Relaxed surfaces of MgF2 (Fm-3m)

Miller indices refer to the conventional cell with roughly a = 4.9 Å. A slab's termination, or an adsorbate's site, needn't be the most stable one. Unless it was free, the lattice is the bulk crystal's, which may come from another functional.

A (311) slab (40 F and 20 Mg atoms), relaxed in r2SCAN with the first 26 atoms held:
60
Lattice="6.0289 0 0 2.0096 6.6652 0 0 0 29.1622" pbc="T T F"
Mg 4.019 0.606 11.613
Mg 5.024 3.939 11.613
F 2.01 1.212 11.984
F 3.014 4.544 11.984
F 4.019 2.424 12.726
F 5.024 5.756 12.726
Mg 2.01 3.03 13.097
Mg 3.014 6.362 13.097
F 5.024 0.303 13.468
F 6.029 3.636 13.468
F 1.005 1.515 14.21
F 2.01 4.847 14.21
Mg 5.024 2.121 14.581
Mg 6.029 5.453 14.581
F 3.014 2.727 14.952
F 4.019 6.059 14.952
F 4.019 0.606 15.694
F 5.024 3.939 15.694
Mg 2.01 1.212 16.065
Mg 3.014 4.544 16.065
F 6.029 1.818 16.436
F 7.034 5.15 16.436
F 2.01 3.03 17.178
F 3.014 6.362 17.178
Mg 5.024 0.303 17.55
Mg 6.029 3.636 17.55
F 3.549 6.516 6.758
F 4.105 0.795 7.197
Mg 5.899 0.012 7.546
F 4.512 3.989 7.804
Mg 4.86 5.862 8.047
F 6.806 5.263 8.195
Mg 4.025 2.312 8.516
F 6.004 1.575 8.634
F 2.213 3.013 9.067
F 3.065 5.846 9.19
F 3.017 0.716 9.535
Mg 1.679 4.672 9.921
Mg 1.215 1.478 10.115
F 4.481 2.618 10.369
F 5.962 5.337 10.57
F 5.901 0.322 11.139
F 6.936 3.195 11.187
F 3.143 0.587 18.023
F 4.117 4.379 17.976
F 5.091 2.237 18.592
F 6.572 4.956 18.793
Mg 3.809 6.096 19.047
Mg 3.345 2.902 19.241
F 6.026 0.192 19.627
F 1.96 1.728 19.972
F 2.811 4.561 20.095
F 5.049 5.999 20.528
Mg 7.028 5.262 20.646
F 4.247 2.311 20.967
Mg 6.193 1.712 21.115
F 6.541 3.585 21.358
Mg 3.144 0.897 21.616
F 4.938 0.114 21.965
F 1.475 1.058 22.404

A (311) slab (20 F and 10 Mg atoms), relaxed in r2SCAN with the first 12 atoms held:
30
Lattice="3.4808 0 0 -1.7404 5.7723 0 0 0 28.4201" pbc="T T F"
F 0 5.248 11.613
Mg 0 3.149 11.984
F 0 1.05 12.355
F 1.74 2.624 13.097
Mg 1.74 0.525 13.468
F 0 4.198 13.839
F 0 0 14.581
Mg 1.74 3.673 14.952
F 1.74 1.574 15.323
F 0 3.149 16.065
Mg 0 1.05 16.436
F 1.74 4.723 16.807
F 0 5.44 6.721
F 0 1.995 6.862
Mg 0 3.817 7.63
Mg 1.74 1.251 7.783
F 1.74 3.246 8.154
F 0 1.15 9.201
F 0 5.004 9.225
Mg 1.74 5.384 10.402
F 1.74 3.459 10.865
F 1.74 0.739 17.555
Mg 0 4.587 18.018
F 0 3.048 19.219
F 1.74 4.967 19.195
F 1.74 0.952 20.267
Mg 1.74 2.947 20.637
Mg 0 0.381 20.79
F 0 2.203 21.558
F 1.74 4.531 21.699

A (111) slab (12 F and 6 Mg atoms), relaxed in r2SCAN:
18
Lattice="3.4808 0 0 -1.7404 3.0145 0 0 0 29.9514" pbc="T T F"
F 1.74 1.005 7.08
Mg 0 0 7.876
F 0 2.01 8.577
F 0 0 10
Mg 0 2.01 10.71
F 1.74 1.005 11.421
F 0 2.01 12.842
Mg 1.74 1.005 13.554
F 0 0 14.265
F 1.74 1.005 15.687
Mg 0 0 16.397
F 0 2.01 17.109
F 0 0 18.53
Mg 0 2.01 19.241
F 1.74 1.005 19.951
F 0 2.01 21.374
Mg 1.74 1.005 22.076
F 0 0 22.871

A (211) slab (22 F and 11 Mg atoms), relaxed in r2SCAN with the first 9 atoms held:
33
Lattice="3.4808 0 0 0 8.5262 0 0 0 24.3682" pbc="T T F"
F 0 3.553 11.179
Mg 0 5.684 11.179
F 0 7.816 11.179
F 1.74 0.711 12.184
Mg 1.74 2.842 12.184
F 1.74 4.974 12.184
Mg 0 0 13.189
F 0 2.132 13.189
F 0 6.395 13.189
F 1.74 8.172 6.407
Mg 0 8.505 6.991
F 0 1.846 7.192
F 0 6.427 7.373
F 1.74 3.789 7.925
Mg 1.74 5.686 8.172
Mg 0 2.968 8.705
F 0 0.036 8.96
F 0 4.937 9.279
F 1.74 1.989 9.836
F 1.74 6.545 9.976
Mg 1.74 0.016 10.17
Mg 1.74 5.668 14.199
F 1.74 7.665 14.392
F 1.74 3.695 14.532
F 0 0.747 15.089
F 0 5.648 15.408
Mg 0 2.716 15.664
Mg 1.74 8.525 16.196
F 1.74 1.895 16.443
F 0 7.784 16.995
F 0 3.838 17.176
Mg 0 5.706 17.377
F 1.74 6.038 17.962
